Relaxed point defects in Ba4GeP4 (P-43n)

Each is one defect in a periodic cell, named by the atoms that it adds and removes. Nearby atoms may have rearranged, and its site needn't be the most stable one. Unless it was free, the lattice is the bulk crystal's, which may come from another functional.

One P vacancy (Ba32Ge8P31, charge +3), loosely relaxed in r2SCAN:
71
Lattice="13.1623 0 0 0 13.1623 0 0 0 13.1623" pbc="T T T"
Ge 9.852 6.592 0.002
Ba 4.846 1.797 1.203
P 8.58 8.079 1.347
Ba 8.453 11.409 1.255
P 4.548 5.092 1.361
P 11.161 5.232 1.472
P 1.967 7.917 1.477
P 11.889 11.904 1.47
Ba 1.202 4.842 1.792
Ba 11.874 8.481 1.777
Ba 7.805 4.898 1.94
Ba 5.346 8.314 1.926
P 7.918 1.479 1.966
Ba 11.083 1.96 1.954
Ba 1.944 11.081 1.962
P 5.165 11.743 1.982
Ge 6.558 13.16 3.305
P 5.093 1.37 4.55
P 8.042 11.823 4.563
Ba 4.666 4.673 4.665
Ba 8.487 8.491 4.668
Ba 11.404 11.919 4.735
Ba 1.794 1.209 4.847
Ba 11.216 5.346 4.842
Ba 1.938 7.82 4.886
P 1.36 4.567 5.097
P 11.815 8.585 5.117
P 11.742 1.982 5.168
P 7.949 5.21 5.219
P 5.218 7.952 5.209
P 1.475 11.175 5.238
Ba 8.317 1.934 5.343
Ba 4.841 11.222 5.345
Ge 13.157 3.307 6.559
Ge 6.582 6.581 6.579
Ge 0.002 9.863 6.591
Ba 4.891 1.938 7.813
Ba 8.299 11.241 7.793
P 1.481 1.971 7.917
P 5.213 5.216 7.949
P 7.95 7.956 7.946
P 11.815 4.553 8.046
P 11.702 11.168 7.957
P 1.351 8.583 8.07
Ba 1.927 5.346 8.32
Ba 11.24 7.791 8.3
Ba 11.413 1.244 8.45
Ba 8.492 4.678 8.491
Ba 4.671 8.486 8.491
Ba 1.769 11.879 8.491
P 8.073 1.351 8.58
P 5.115 11.813 8.585
Ge 6.589 0.004 9.859
Ba 1.958 1.957 11.085
Ba 11.094 11.094 11.096
P 5.233 1.479 11.161
Ba 5.341 4.847 11.219
Ba 7.782 8.297 11.239
P 7.953 11.71 11.18
Ba 11.907 4.736 11.401
Ba 1.241 8.461 11.411
P 1.968 5.177 11.739
P 11.165 7.956 11.704
P 8.571 5.117 11.82
P 4.551 8.049 11.814
P 11.913 1.481 11.901
Ba 8.484 1.779 11.871
Ba 4.733 11.405 11.912
P 1.483 11.904 11.918
Ge 12.943 12.944 12.945
Ge 3.299 6.562 13.154

One P vacancy (Ba32Ge8P31, charge +1), loosely relaxed in r2SCAN:
71
Lattice="13.1623 0 0 0 13.1623 0 0 0 13.1623" pbc="T T T"
Ge 13.161 0.012 0.004
Ge 3.296 6.594 0.012
Ge 9.873 6.596 0.012
Ba 4.659 1.741 1.237
Ba 8.496 11.412 1.25
P 1.38 1.376 1.38
P 4.563 5.101 1.371
P 8.576 8.052 1.372
P 11.795 11.8 1.37
P 11.165 5.218 1.482
P 1.987 7.907 1.5
Ba 1.224 4.653 1.621
Ba 11.915 8.496 1.765
Ba 11.228 1.909 1.909
Ba 7.833 4.82 1.872
Ba 5.355 8.339 1.908
Ba 1.921 11.254 1.881
P 7.93 1.467 1.996
P 5.214 11.691 1.998
Ge 6.568 0.004 3.283
P 5.099 1.367 4.587
Ba 4.802 4.657 4.648
P 8.042 11.807 4.596
Ba 1.716 1.161 4.706
Ba 8.497 8.508 4.667
Ba 11.398 11.904 4.658
Ba 1.957 7.952 4.84
Ba 11.143 5.3 4.863
P 11.842 8.509 5.119
P 11.743 2.028 5.162
P 7.918 5.206 5.21
P 5.207 7.945 5.195
P 1.476 11.144 5.222
Ba 8.345 1.877 5.341
Ba 4.867 11.269 5.353
Ge 0.086 3.434 6.479
Ge 6.559 6.598 6.597
Ge 13.138 9.851 6.601
Ba 4.84 1.9 7.826
Ba 8.333 11.253 7.845
P 1.512 2.034 7.882
P 5.129 5.215 7.901
P 11.69 11.16 7.92
P 7.933 7.938 7.953
P 1.356 8.544 8.039
P 11.763 4.584 8.051
Ba 11.491 1.319 8.409
Ba 1.856 5.323 8.445
Ba 11.23 7.806 8.36
Ba 8.466 4.651 8.513
Ba 4.644 8.498 8.507
Ba 1.747 11.914 8.504
P 8.065 1.35 8.578
P 5.11 11.793 8.584
Ge 6.582 -0.001 9.872
P 5.228 1.47 11.162
Ba 1.917 1.888 11.224
Ba 11.249 11.269 11.235
P 7.933 11.694 11.18
Ba 5.332 4.826 11.252
Ba 7.822 8.335 11.261
Ba 11.852 4.655 11.394
Ba 1.224 8.514 11.431
P 1.961 5.221 11.72
P 11.166 7.946 11.708
P 11.811 1.373 11.777
P 8.558 5.121 11.82
P 4.572 8.042 11.805
P 1.372 11.798 11.8
Ba 8.504 1.74 11.906
Ba 4.672 11.417 11.916

One P vacancy (Ba32Ge8P31, charge -1), loosely relaxed in r2SCAN:
71
Lattice="13.1623 0 0 0 13.1623 0 0 0 13.1623" pbc="T T T"
Ge 0.137 0.132 0.137
Ba 4.82 1.723 1.233
P 4.554 5.041 1.346
P 8.567 8.106 1.327
Ba 8.451 11.456 1.272
P 11.81 11.849 1.41
P 11.177 5.255 1.481
P 1.958 7.897 1.466
Ba 1.206 4.776 1.771
Ba 11.861 8.541 1.757
P 7.95 1.562 1.932
Ba 11.135 1.916 1.904
Ba 7.826 4.874 1.891
Ba 5.316 8.313 1.898
Ba 1.884 11.153 1.921
P 5.13 11.629 1.961
Ge 6.534 13.146 3.289
P 4.984 1.366 4.592
Ba 4.669 4.626 4.633
Ba 8.47 8.51 4.649
P 8.069 11.792 4.602
Ba 11.391 11.922 4.691
Ba 1.735 1.219 4.797
Ba 11.217 5.342 4.83
Ba 1.912 7.829 4.865
P 1.35 4.586 5.087
P 11.801 8.572 5.12
P 11.638 2.003 5.2
P 7.948 5.205 5.205
P 5.192 7.942 5.21
P 1.503 11.16 5.238
Ba 8.278 1.885 5.287
Ba 4.834 11.241 5.323
Ge 13.142 3.29 6.557
Ge 6.57 6.569 6.562
Ge 13.154 9.882 6.583
Ba 4.859 1.895 7.814
Ba 8.345 11.257 7.834
P 1.49 1.959 7.931
P 5.213 5.198 7.94
P 7.941 7.947 7.934
P 11.832 4.592 8.049
P 11.695 11.165 7.976
P 1.353 8.551 8.053
Ba 1.926 5.316 8.321
Ba 11.234 7.85 8.345
Ba 11.41 1.243 8.483
Ba 8.505 4.667 8.47
Ba 4.682 8.495 8.491
Ba 1.76 11.866 8.517
P 8.065 1.365 8.564
P 5.104 11.795 8.577
Ge 6.591 13.151 9.875
Ba 1.92 1.875 11.147
P 5.223 1.488 11.167
Ba 5.349 4.818 11.226
Ba 7.844 8.356 11.242
P 7.963 11.698 11.168
Ba 11.341 11.348 11.344
Ba 11.906 4.675 11.405
Ba 1.246 8.496 11.41
P 1.971 5.163 11.721
P 11.183 7.954 11.696
P 11.846 1.415 11.826
P 8.574 5.12 11.784
P 4.569 8.026 11.786
P 1.414 11.813 11.839
Ba 8.517 1.767 11.875
Ba 4.687 11.402 11.915
Ge 3.298 6.542 13.143
Ge 9.87 6.6 13.148

One P vacancy (Ba32Ge8P31, charge +2, atomic moments summing to 0.4 μB), relaxed in r2SCAN:
71
Lattice="13.1623 0 0 0 13.1623 0 0 0 13.1623" pbc="T T T"
Ba 4.825 1.788 1.199
Ba 8.454 11.403 1.244
P 4.555 5.093 1.368
P 8.571 8.064 1.356
P 11.828 11.851 1.417
P 11.159 5.225 1.471
P 1.966 7.91 1.474
Ba 1.199 4.818 1.789
Ba 11.87 8.491 1.773
Ba 11.113 1.928 1.913
Ba 7.817 4.885 1.934
Ba 5.337 8.323 1.923
Ba 1.907 11.11 1.928
P 7.913 1.475 1.966
P 5.153 11.744 1.983
Ge 6.554 13.159 3.302
P 5.094 1.377 4.556
P 8.034 11.818 4.568
Ba 4.668 4.674 4.669
Ba 8.488 8.492 4.674
Ba 11.404 11.911 4.706
Ba 1.787 1.205 4.822
Ba 11.217 5.344 4.835
Ba 1.933 7.83 4.876
P 1.367 4.574 5.102
P 11.81 8.578 5.121
P 11.742 1.984 5.152
P 7.946 5.208 5.217
P 5.216 7.95 5.205
P 1.473 11.172 5.23
Ba 8.324 1.931 5.334
Ba 4.834 11.224 5.342
Ge 13.156 3.303 6.554
Ge 6.58 6.58 6.578
Ge 13.16 9.868 6.591
Ba 4.878 1.933 7.823
Ba 8.329 11.236 7.827
P 1.474 1.97 7.911
P 5.209 5.215 7.947
P 7.948 7.953 7.944
P 11.809 4.558 8.036
P 11.708 11.167 7.962
P 1.36 8.572 8.057
Ba 1.926 5.337 8.327
Ba 11.234 7.824 8.33
Ba 11.404 1.235 8.451
Ba 8.492 4.683 8.491
Ba 4.675 8.486 8.492
Ba 1.767 11.874 8.498
P 8.059 1.359 8.568
P 5.119 11.808 8.579
Ge 6.589 0 9.864
Ba 1.922 1.916 11.112
P 5.223 1.478 11.156
Ba 5.338 4.842 11.219
Ba 7.816 8.329 11.235
Ba 11.227 11.227 11.225
P 7.959 11.716 11.178
Ba 11.898 4.704 11.401
Ba 1.234 8.46 11.403
P 1.968 5.161 11.744
P 11.166 7.963 11.712
P 11.849 1.418 11.832
P 8.565 5.121 11.815
P 4.555 8.04 11.81
Ba 8.491 1.776 11.867
Ba 4.704 11.404 11.906
P 1.424 11.84 11.86
Ge 13.137 13.14 13.142
Ge 3.295 6.556 13.155
Ge 9.858 6.591 13.159

One Ba vacancy (Ba31Ge8P32, charge -2), relaxed in r2SCAN:
71
Lattice="13.1623 0 0 0 13.1623 0 0 0 13.1623" pbc="T T T"
Ge 0.005 0.001 0.004
Ge 9.832 6.543 0.063
P 4.546 5.124 1.245
Ba 8.509 11.378 1.237
Ba 4.692 1.813 1.338
P 1.38 1.372 1.375
P 1.975 7.947 1.442
P 8.559 8.026 1.403
P 11.807 11.781 1.368
P 11.165 5.203 1.502
Ba 1.341 4.685 1.815
Ba 11.927 8.467 1.769
Ba 11.249 1.926 1.942
Ba 5.318 8.264 1.934
Ba 1.938 11.243 1.932
P 5.265 11.635 1.939
P 7.952 1.442 1.971
Ba 7.644 4.848 2.072
Ge 6.6 13.098 3.274
P 5.124 1.242 4.543
P 8.106 11.785 4.567
Ba 1.809 1.34 4.688
Ba 8.518 8.474 4.734
Ba 11.441 11.906 4.687
Ba 11.239 5.324 4.836
Ba 2.076 7.646 4.842
P 1.243 4.553 5.132
P 11.873 8.545 5.098
P 5.292 8.051 5.221
P 1.505 11.171 5.212
Ba 8.263 1.94 5.309
P 11.634 1.943 5.266
P 8.056 5.222 5.29
Ba 4.833 11.24 5.326
Ge 6.496 6.492 6.492
Ge 0.066 9.833 6.545
Ge 13.101 3.273 6.602
Ba 4.841 2.068 7.647
Ba 8.318 11.252 7.831
P 1.445 1.97 7.949
P 11.724 11.127 7.939
P 7.96 7.963 7.957
P 1.41 8.55 8.018
P 11.786 4.555 8.111
P 5.228 5.286 8.054
Ba 1.94 5.31 8.273
Ba 11.255 7.823 8.313
Ba 11.38 1.224 8.505
Ba 8.482 4.742 8.516
Ba 4.739 8.508 8.482
Ba 1.762 11.927 8.471
P 5.102 11.866 8.543
P 8.022 1.407 8.554
Ge 6.546 0.062 9.833
P 7.938 11.725 11.141
P 5.203 1.502 11.158
Ba 1.923 1.941 11.246
Ba 5.324 4.836 11.24
Ba 11.248 11.242 11.241
Ba 7.825 8.309 11.253
Ba 11.9 4.68 11.438
Ba 1.233 8.509 11.375
P 1.933 5.269 11.639
P 11.136 7.937 11.726
P 11.782 1.367 11.81
P 4.56 8.109 11.784
P 1.372 11.809 11.786
Ba 8.469 1.765 11.923
P 8.537 5.096 11.876
Ba 4.686 11.437 11.903
Ge 3.274 6.599 13.099

One Ba vacancy (Ba31Ge8P32, charge -1, atomic moments summing to 0.5 μB), relaxed in r2SCAN:
71
Lattice="13.1623 0 0 0 13.1623 0 0 0 13.1623" pbc="T T T"
Ge 0.006 0.002 0.004
Ge 9.834 6.548 0.062
P 4.546 5.134 1.243
Ba 8.523 11.382 1.224
Ba 4.686 1.804 1.321
P 1.382 1.374 1.374
P 1.984 7.946 1.442
P 8.555 8.026 1.401
P 11.811 11.782 1.369
P 11.157 5.207 1.509
Ba 1.328 4.682 1.804
Ba 11.935 8.471 1.76
Ba 11.25 1.924 1.935
Ba 5.318 8.282 1.914
Ba 1.936 11.245 1.928
P 5.261 11.637 1.947
P 7.952 1.438 1.979
Ba 7.661 4.836 2.052
Ge 6.609 13.09 3.263
P 5.13 1.237 4.536
P 8.101 11.775 4.574
Ba 1.795 1.33 4.679
Ba 8.538 8.49 4.707
Ba 11.453 11.903 4.679
Ba 11.238 5.321 4.841
Ba 2.064 7.673 4.832
P 1.231 4.555 5.135
P 11.879 8.535 5.098
P 5.305 8.042 5.216
P 1.511 11.162 5.212
Ba 8.288 1.905 5.311
P 11.636 1.95 5.261
P 8.027 5.202 5.308
Ba 4.843 11.247 5.335
Ge 6.507 6.51 6.515
Ge 0.064 9.835 6.548
Ge 13.094 3.268 6.612
Ba 4.834 2.062 7.66
Ba 8.323 11.252 7.841
P 1.45 1.978 7.94
P 7.958 7.946 7.937
P 11.72 11.124 7.934
P 1.407 8.548 8.02
P 11.779 4.558 8.109
P 5.231 5.292 8.057
Ba 1.922 5.312 8.287
Ba 11.263 7.825 8.323
Ba 11.387 1.217 8.517
P 8.021 1.403 8.549
Ba 8.489 4.718 8.545
Ba 4.711 8.532 8.493
Ba 1.754 11.933 8.478
P 5.103 11.868 8.541
Ge 6.548 0.061 9.835
P 7.936 11.723 11.138
P 5.209 1.508 11.153
Ba 1.92 1.936 11.242
Ba 5.319 4.837 11.246
Ba 11.252 11.245 11.246
Ba 7.827 8.311 11.253
Ba 11.895 4.675 11.449
Ba 1.225 8.52 11.384
P 1.942 5.264 11.645
P 11.132 7.936 11.722
P 11.783 1.369 11.812
P 4.565 8.11 11.777
P 1.372 11.812 11.785
Ba 8.474 1.76 11.927
P 8.53 5.1 11.883
Ba 4.677 11.45 11.899
Ge 3.27 6.609 13.096

One Ge vacancy (Ba32Ge7P32, charge -4), relaxed in r2SCAN:
71
Lattice="13.1623 0 0 0 13.1623 0 0 0 13.1623" pbc="T T T"
Ge 9.874 6.582 0.002
Ba 4.719 1.715 1.243
Ba 8.487 11.361 1.234
P 1.388 1.414 1.333
P 8.531 8.026 1.347
Ba 1.563 4.943 1.445
P 11.223 5.232 1.441
P 11.782 11.832 1.387
P 4.764 4.81 1.581
Ba 5.024 8.021 1.636
P 1.829 8.159 1.766
Ba 11.9 8.517 1.79
Ba 11.347 1.982 1.888
Ba 7.851 4.793 1.941
P 8.019 1.404 2.018
Ba 1.916 11.25 1.976
P 5.275 11.618 2.034
Ge 6.61 13.119 3.308
Ba 1.759 1.285 4.606
P 5.134 1.284 4.633
Ba 8.403 8.47 4.599
P 8.078 11.784 4.628
Ba 4.664 4.609 4.669
Ba 11.405 11.914 4.663
Ba 11.258 5.35 4.779
Ba 1.872 7.833 4.864
P 1.301 4.561 5.041
P 11.667 1.96 5.199
P 5.199 7.91 5.159
P 11.733 8.597 5.175
Ba 8.339 1.917 5.334
P 7.964 5.19 5.258
P 1.445 11.225 5.301
Ba 4.823 11.189 5.305
Ge 13.134 3.279 6.54
Ge 6.553 6.577 6.581
Ge 13.134 9.888 6.623
Ba 8.342 11.245 7.834
P 1.449 1.949 7.867
Ba 4.827 1.968 7.856
P 7.967 7.972 7.903
P 11.731 4.562 7.988
P 5.206 5.239 8.005
P 11.663 11.199 7.96
P 1.311 8.614 8.121
Ba 1.871 5.333 8.302
Ba 11.265 7.812 8.384
Ba 11.408 1.247 8.495
P 8.081 1.382 8.543
Ba 4.67 8.551 8.489
P 5.139 11.871 8.528
Ba 8.406 4.695 8.566
Ba 1.758 11.886 8.556
Ge 6.611 0.042 9.858
P 5.274 1.543 11.126
Ba 1.919 1.915 11.192
Ba 7.852 8.372 11.224
P 8.014 11.758 11.152
Ba 11.345 11.178 11.273
Ba 11.892 4.642 11.373
P 1.813 5.007 11.399
Ba 5.018 5.139 11.522
P 4.764 8.347 11.577
P 11.22 7.929 11.719
Ba 1.568 8.226 11.721
P 11.784 1.327 11.772
P 8.519 5.14 11.822
P 1.382 11.741 11.827
Ba 8.485 1.804 11.931
Ba 4.714 11.445 11.917
Ge 0.034 13.16 13.16

One interstitial P atom (Ba32Ge8P33, charge +1), loosely relaxed in r2SCAN:
73
Lattice="13.1623 0 0 0 13.1623 0 0 0 13.1623" pbc="T T T"
Ge 9.887 6.59 0.022
Ge 3.346 6.671 0.198
P 1.295 1.782 1.076
Ba 4.789 1.813 1.248
Ba 8.535 11.455 1.238
P 8.612 8.101 1.364
P 11.905 11.977 1.418
P 4.659 5.275 1.517
P 11.175 5.284 1.515
P 2.041 8.102 1.547
Ba 11.918 8.579 1.764
Ba 11.2 2.009 1.862
Ba 1.945 11.304 1.885
P 7.978 1.484 1.992
Ba 7.839 4.876 1.958
Ba 1.176 4.978 2.05
Ba 5.432 8.443 2.026
P 5.218 11.76 1.977
Ge 6.602 0.016 3.288
Ba 1.762 1.278 4.583
P 5.131 1.368 4.581
P 8.048 11.788 4.565
Ba 4.695 4.681 4.731
Ba 8.516 8.495 4.705
Ba 11.408 11.953 4.662
Ba 11.212 5.358 4.881
Ba 1.967 7.886 4.896
P 11.722 2.039 5.115
P 11.792 8.561 5.101
P 1.388 4.663 5.214
P 1.447 11.165 5.189
Ba 8.345 1.923 5.322
P 7.95 5.21 5.269
P 5.237 7.97 5.284
Ba 4.835 11.279 5.336
Ge -0.001 3.296 6.537
Ge 6.597 6.58 6.646
Ge 13.112 9.845 6.556
P 1.493 1.923 7.736
Ba 4.893 1.904 7.791
Ba 8.309 11.215 7.818
P 11.668 11.147 7.91
P 5.219 5.205 8.029
P 7.971 7.937 7.996
P 11.825 4.541 8.076
P 1.335 8.543 8.065
Ba 11.393 1.223 8.387
Ba 1.91 5.27 8.375
Ba 11.25 7.783 8.361
Ba 1.736 11.798 8.383
P 8.068 1.309 8.539
Ba 4.669 8.47 8.538
Ba 8.486 4.642 8.554
P 5.071 11.797 8.576
Ge 6.595 13.117 9.85
Ba 1.978 1.391 10.77
P 5.268 1.403 11.146
Ba 11.218 11.198 11.182
P 7.932 11.63 11.163
Ba 7.8 8.265 11.279
Ba 5.259 4.736 11.366
Ba 11.893 4.55 11.479
Ba 1.241 8.461 11.455
P 11.748 1.291 11.614
P 11.197 7.901 11.707
P 4.507 7.971 11.793
P 1.332 11.65 11.809
Ba 8.481 1.711 11.878
P 8.568 5.078 11.868
Ba 4.714 11.359 11.921
P 1.926 5.075 11.982
Ge 13.136 0.057 13.01
P 2.476 3.232 13.014

One interstitial P atom (Ba32Ge8P33, charge +3), loosely relaxed in r2SCAN:
73
Lattice="13.1623 0 0 0 13.1623 0 0 0 13.1623" pbc="T T T"
Ge 9.779 6.627 0.025
P 2.819 3.47 0.074
Ge 3.148 6.679 0.068
Ba 4.928 1.52 1.184
P 1.507 1.938 1.235
Ba 8.584 11.422 1.224
P 4.105 4.812 1.322
P 8.478 8.075 1.348
P 12.022 12.034 1.439
P 11.01 5.297 1.537
P 1.954 8.042 1.511
Ba 11.834 8.595 1.79
Ba 11.223 2.009 1.897
Ba 5.345 8.436 1.928
Ba 1.994 11.29 1.93
P 8.028 1.428 2
Ba 7.782 4.819 1.962
P 5.314 11.629 1.968
Ba 0.893 5.002 2.141
Ge 6.674 13.099 3.316
P 5.155 1.283 4.548
Ba 1.78 1.286 4.62
P 8.106 11.743 4.579
Ba 8.492 8.467 4.67
Ba 11.448 11.97 4.705
Ba 4.628 4.564 4.772
Ba 1.939 7.88 4.907
Ba 11.165 5.369 4.966
P 11.749 2.061 5.147
P 5.216 7.85 5.144
P 11.796 8.589 5.124
P 1.369 4.688 5.242
P 7.911 5.134 5.227
P 1.487 11.171 5.207
Ba 8.377 1.881 5.336
Ba 4.873 11.22 5.347
Ge 0.014 3.314 6.573
Ge 6.58 6.524 6.574
Ge 13.153 9.866 6.583
Ba 4.915 1.84 7.787
P 1.536 1.965 7.793
Ba 8.372 11.2 7.806
P 7.942 7.904 7.926
P 5.199 5.168 7.975
P 11.734 11.163 7.96
P 11.822 4.555 8.112
P 1.367 8.569 8.076
Ba 11.242 7.817 8.349
Ba 11.44 1.24 8.422
Ba 1.897 5.316 8.359
Ba 1.801 11.883 8.386
P 8.111 1.308 8.548
Ba 8.483 4.631 8.516
Ba 4.67 8.442 8.454
P 5.164 11.73 8.573
Ge 6.654 13.107 9.836
Ba 1.976 1.7 10.902
P 5.285 1.392 11.109
Ba 5.31 4.726 11.214
Ba 7.786 8.308 11.209
Ba 11.233 11.28 11.182
P 7.991 11.66 11.177
Ba 1.165 8.651 11.401
Ba 11.77 4.66 11.451
P 11.843 1.403 11.71
P 11.143 7.968 11.746
P 4.467 7.915 11.798
P 1.452 11.84 11.824
Ba 8.514 1.724 11.878
P 8.483 5.115 11.86
Ba 4.753 11.36 11.854
P 1.892 5.044 11.974
Ge 0.054 0.112 13.039

One interstitial P atom (Ba32Ge8P33, charge -1), loosely relaxed in r2SCAN:
73
Lattice="13.1623 0 0 0 13.1623 0 0 0 13.1623" pbc="T T T"
Ge 9.939 6.56 0.003
Ge 13.075 0.011 0.076
Ge 3.42 6.969 0.182
Ba 4.521 1.924 1.132
Ba 8.449 11.474 1.277
P 4.616 5.31 1.411
P 8.657 8.069 1.413
P 11.674 11.826 1.424
P 1.264 1.338 1.463
P 11.241 5.24 1.474
Ba 1.342 4.736 1.603
P 2.066 8.124 1.668
Ba 11.956 8.536 1.765
Ba 11.208 1.97 1.938
Ba 7.825 4.906 1.921
P 7.871 1.55 1.984
Ba 1.883 11.311 2
P 5.144 11.839 1.998
Ba 5.488 8.528 2.082
Ge 6.5 0.108 3.275
Ba 1.727 1.274 4.634
P 5.064 1.446 4.597
P 7.972 11.833 4.576
Ba 4.654 4.733 4.693
Ba 8.524 8.511 4.728
Ba 11.378 11.939 4.698
Ba 11.258 5.338 4.815
Ba 1.919 7.805 4.915
P 1.346 4.569 5.112
P 11.767 8.548 5.137
P 11.612 2.001 5.219
Ba 8.285 1.941 5.337
P 7.935 5.251 5.255
P 5.213 8.023 5.321
P 1.408 11.149 5.253
Ba 4.804 11.316 5.358
Ge 13.121 3.267 6.556
Ge 6.576 6.619 6.648
Ge 13.093 9.829 6.596
P 1.402 1.882 7.826
Ba 8.278 11.241 7.846
Ba 4.798 1.953 7.862
P 5.199 5.231 7.992
P 7.944 7.961 8.025
P 11.637 11.135 7.965
P 11.794 4.556 8.063
P 1.312 8.542 8.085
Ba 11.244 7.771 8.389
Ba 1.702 11.819 8.393
Ba 11.358 1.234 8.49
P 8.028 1.344 8.547
Ba 1.894 5.167 8.454
Ba 8.484 4.667 8.563
Ba 4.606 8.448 8.638
P 5.039 11.833 8.601
Ge 6.572 0.012 9.879
Ba 1.885 1.279 10.914
P 5.247 1.502 11.141
P 7.927 11.691 11.169
Ba 5.214 4.901 11.326
Ba 7.87 8.339 11.325
Ba 11.18 11.255 11.278
Ba 1.183 8.71 11.41
Ba 12.133 4.604 11.457
P 2.124 5.974 11.589
P 2.206 3.917 11.743
P 11.206 7.936 11.72
P 11.736 1.315 11.779
P 8.609 5.104 11.84
Ba 8.462 1.792 11.917
P 4.756 8.326 11.999
Ba 4.684 11.494 11.971
P 1.242 11.654 11.972

One interstitial P atom (Ba32Ge8P33, charge -3), loosely relaxed in r2SCAN:
73
Lattice="13.1623 0 0 0 13.1623 0 0 0 13.1623" pbc="T T T"
Ge 9.796 6.508 0.04
Ba 4.919 1.235 1.01
Ba 8.59 11.229 1.105
P 1.392 1.293 1.305
P 11.839 11.698 1.302
P 8.482 7.911 1.385
P 11.177 5.175 1.475
P 1.913 7.98 1.458
P 8.14 1.261 1.841
P 4.682 4.433 1.797
Ba 1.462 4.628 1.782
Ba 11.891 8.429 1.753
Ba 11.321 1.882 1.893
Ba 5.251 8.062 1.891
Ba 1.975 11.246 1.889
P 5.393 11.357 1.904
Ba 7.852 4.613 2.047
P 3.815 2.907 3.109
Ge 6.808 12.939 3.199
Ba 8.471 8.486 4.623
P 8.293 11.658 4.557
Ba 11.466 11.951 4.612
Ba 1.634 1.426 4.672
P 4.812 1.801 4.751
Ba 11.193 5.361 4.826
Ba 1.891 7.91 4.802
Ba 4.616 4.975 5.015
P 11.803 8.608 5.111
Ba 8.141 1.834 5.226
P 1.175 4.774 5.235
P 1.512 11.223 5.221
Ba 4.898 11.475 5.182
P 11.56 2.081 5.269
P 7.933 5.237 5.314
P 5.252 8.144 5.297
Ge 0.001 9.92 6.565
Ge 13.065 3.384 6.654
Ge 6.613 6.687 6.695
Ba 8.339 11.253 7.747
Ba 4.761 2.034 7.857
P 11.696 11.207 7.925
P 1.396 2.066 7.996
P 8.01 8.015 7.997
P 1.328 8.618 8.046
P 11.716 4.629 8.149
P 5.245 5.353 8.193
Ba 11.24 7.845 8.318
Ba 1.886 5.396 8.385
P 5.111 11.867 8.445
Ba 1.76 11.994 8.441
Ba 11.373 1.264 8.461
P 8.05 1.363 8.475
Ba 8.449 4.642 8.543
Ba 4.611 8.604 8.458
Ge 6.574 0.025 9.765
P 5.229 1.53 11.027
P 7.93 11.703 11.091
Ba 7.738 8.277 11.236
Ba 11.25 11.252 11.186
Ba 1.895 1.974 11.287
Ba 1.151 8.562 11.387
Ba 11.883 4.67 11.451
Ba 5.213 4.854 11.501
P 1.87 5.3 11.663
P 11.062 7.945 11.717
P 4.471 8.227 11.663
P 1.398 11.81 11.713
P 11.759 1.341 11.751
Ba 4.679 11.384 11.825
Ba 8.51 1.739 11.852
P 8.48 5.073 11.866
Ge 3.238 6.705 13.064
Ge 0.003 13.121 13.106

One interstitial P atom (Ba32Ge8P33, charge +2, atomic moments summing to 0.5 μB), loosely relaxed in r2SCAN:
73
Lattice="13.1623 0 0 0 13.1623 0 0 0 13.1623" pbc="T T T"
Ge 9.833 6.605 0.019
P 2.658 3.362 0.077
Ge 3.273 6.657 0.12
P 1.383 1.878 1.13
Ba 4.881 1.679 1.23
Ba 8.547 11.439 1.229
P 8.55 8.093 1.348
P 4.504 5.115 1.418
P 11.946 11.976 1.41
P 11.092 5.286 1.524
P 2.002 8.071 1.507
Ba 11.871 8.582 1.772
Ba 11.222 2.003 1.87
Ba 1.97 11.302 1.893
P 8.013 1.451 2.002
Ba 7.821 4.848 1.963
Ba 5.379 8.417 1.977
P 5.261 11.696 1.977
Ba 1.014 5.024 2.117
Ge 6.638 13.137 3.306
Ba 1.782 1.29 4.602
P 5.149 1.336 4.564
P 8.075 11.769 4.577
Ba 4.671 4.638 4.747
Ba 8.51 8.485 4.69
Ba 11.421 11.955 4.676
Ba 11.185 5.35 4.924
Ba 1.965 7.886 4.909
P 11.745 2.042 5.124
P 11.805 8.559 5.104
P 1.393 4.662 5.242
P 5.235 7.927 5.226
P 1.461 11.167 5.186
Ba 8.36 1.91 5.329
P 7.934 5.186 5.252
Ba 4.849 11.253 5.339
Ge 0.011 3.291 6.563
Ge 6.591 6.561 6.62
Ge 13.129 9.851 6.562
P 1.509 1.931 7.783
Ba 4.897 1.883 7.785
Ba 8.326 11.209 7.807
P 11.689 11.15 7.918
P 5.21 5.192 8.002
P 7.963 7.926 7.968
P 11.828 4.538 8.095
P 1.348 8.558 8.066
Ba 11.249 7.79 8.348
Ba 11.406 1.224 8.399
Ba 1.91 5.295 8.369
Ba 1.765 11.844 8.382
P 8.082 1.311 8.546
Ba 8.483 4.635 8.535
Ba 4.668 8.465 8.494
P 5.11 11.769 8.569
Ge 6.61 13.118 9.839
Ba 1.965 1.592 10.884
P 5.262 1.403 11.128
Ba 7.793 8.283 11.24
Ba 11.204 11.205 11.157
P 7.949 11.645 11.163
Ba 5.291 4.733 11.281
Ba 1.213 8.541 11.426
Ba 11.827 4.599 11.469
P 11.768 1.325 11.656
P 11.179 7.917 11.717
P 4.492 7.955 11.779
P 1.382 11.75 11.789
Ba 8.484 1.714 11.879
P 8.528 5.091 11.862
Ba 4.722 11.375 11.893
P 1.903 5.04 12.024
Ge 13.142 0.04 12.997
